Relaxed structures from a DFT study of these cases:
- the reaction Ru(C6H6)(chd) → Ru(C6H6)* + chd (with further changes of bonds; Ru(C6H6)(chd) = (benzene)(1,3-cyclohexadiene)ruthenium) on amorphous SiO2 with 4.1 OH per nm²
- the reaction O-H* + Ru(C6H6)(chd) → O-Ru(chd)(C6H6·H)* (Ru(C6H6)(chd) = (benzene)(1,3-cyclohexadiene)ruthenium) on amorphous SiO2 with 4.1 OH per nm²
- the reaction O-H* + Ru(C6H6)(chd) → O-Ru(C6H6)(chd·H)* (Ru(C6H6)(chd) = (benzene)(1,3-cyclohexadiene)ruthenium) on amorphous SiO2 with 4.1 OH per nm²
- (benzene)(1,3-cyclohexadiene)ruthenium adsorbed on amorphous SiO2 with 4.1 OH per nm²

They can include metastable forms and reference structures, such as a clean host or a free molecule. Learned potentials proposed many of the starting structures, and made any amorphous part.

A slab (C12H26O60RuSi29), relaxed in r2SCAN+rVV10 with the first 34 atoms held:
128
Lattice="12.0481 0 0 -0.1842 12.0409 0 0 0 32.5" pbc="T T F"
H 6.495 8.504 6
H 1.397 2.37 6.221
H 5.891 4.253 6.189
H 11.44 11.547 6.236
O 0.269 11.591 6.618
O 0.771 2.226 6.933
O 8.161 3.645 7.092
H 10.633 4.226 7.212
Si 6.606 3.958 7.436
Si 6.571 8.685 7.449
Si 0.771 0.764 7.654
O 7.192 10.182 7.744
H 2.94 4.14 7.884
Si 9.444 3.98 8.027
O 5.941 2.668 8.148
O 7.549 7.546 8.092
O 5.076 8.57 8.086
O 2.237 0.405 8.21
O 6.488 5.182 8.481
O 9.145 0.083 8.704
O 11.695 0.874 8.784
O 9.067 5.368 8.81
O 3.884 10.753 8.875
O 9.703 2.679 8.951
Si 7.654 6.183 8.968
Si 7.948 10.878 9.001
Si 3.326 0.06 9.347
Si 10.2 1.178 9.301
Si 4.285 9.267 9.312
O 8.806 9.659 9.647
O 2.968 8.441 9.835
O 6.863 11.426 10.101
O 5.329 9.28 10.562
O 2.308 11.819 10.685
Si 3.01 4.296 9.332
O 2.997 5.891 9.47
O 4.472 1.165 9.663
Si 5.366 2.518 9.671
O 4.382 3.75 9.986
O 1.803 3.59 10.156
O 7.316 6.419 10.534
Si 2.845 7.024 10.581
O 6.531 2.637 10.813
O 10.359 1.096 10.902
Si 9.202 9.467 11.211
O 1.407 6.798 11.302
O 10.697 9.975 11.474
O 11.736 3.277 11.572
O 4.133 7.032 11.58
Si 1.305 3.313 11.676
O 8.998 7.956 11.712
Si 7.117 11.491 11.702
O 9.056 3.177 11.794
Si 10.464 2.353 11.927
Si 4.96 8.404 11.912
O 7.973 0.865 12.011
Si 7.616 2.436 12.007
Si 7.65 7.083 11.963
Si 2.014 0.287 12.14
O 8.195 10.367 12.103
O 1.956 1.916 12.215
O 0.338 11.782 12.357
O 6.409 8.008 12.487
O 1.703 4.577 12.644
O 5.879 11.331 12.733
Si 1.184 6.12 12.767
Si 11.458 10.547 12.777
O 3.972 9.262 12.854
O 7.921 6.049 13.168
O 0.287 9.298 13.303
O 2.767 11.625 13.267
O 10.747 1.795 13.412
O 11.72 6.139 13.377
O 7.145 2.735 13.528
O 1.978 7.167 13.739
O 10.402 11.161 13.866
Si 3.372 10.282 13.958
Si 10.327 0.635 14.45
Si 1.185 8.456 14.363
Si 5.966 11.272 14.382
H 4.019 1.725 14.535
H 8.008 10.371 14.483
O 8.758 0.841 14.743
Si 8.216 6.482 14.722
O 9.673 7.235 14.717
Si 11.164 6.646 14.841
Si 7.446 1.814 14.86
H 0.736 3.498 14.913
O 2.286 9.509 14.893
O 7.13 10.235 14.859
O 4.576 10.689 14.939
O 6.268 0.714 14.977
H 6.998 8.35 15.122
C 3.518 2.428 15.188
H 5.202 3.819 15.42
O 7.079 7.413 15.357
O 0.123 7.807 15.408
H 1.762 1.239 15.542
O 8.342 5.143 15.638
H 1.892 5.419 15.614
C 4.177 3.586 15.682
O 11.231 0.861 15.772
C 2.223 2.201 15.754
C 1.237 3.343 15.884
H 11.725 4.749 15.946
H 9.263 4.998 15.93
O 11.018 5.403 15.881
H 7.667 3.674 16.038
O 7.506 2.716 16.174
C 1.956 4.616 16.364
H 11.21 0.199 16.465
H 0.46 3.034 16.591
C 3.413 4.319 16.647
H 3.942 5.108 17.177
Ru 3.696 2.296 17.316
H 1.489 5.011 17.272
H 4.13 11.367 17.418
H 6.309 0.83 17.613
C 4.259 0.231 18.008
C 5.382 1.089 18.106
H 2.156 0.006 18.45
C 3.035 0.621 18.596
C 5.307 2.279 18.871
H 6.164 2.936 18.93
C 2.93 1.829 19.335
C 4.079 2.652 19.462
H 1.989 2.125 19.778
H 4 3.601 19.978
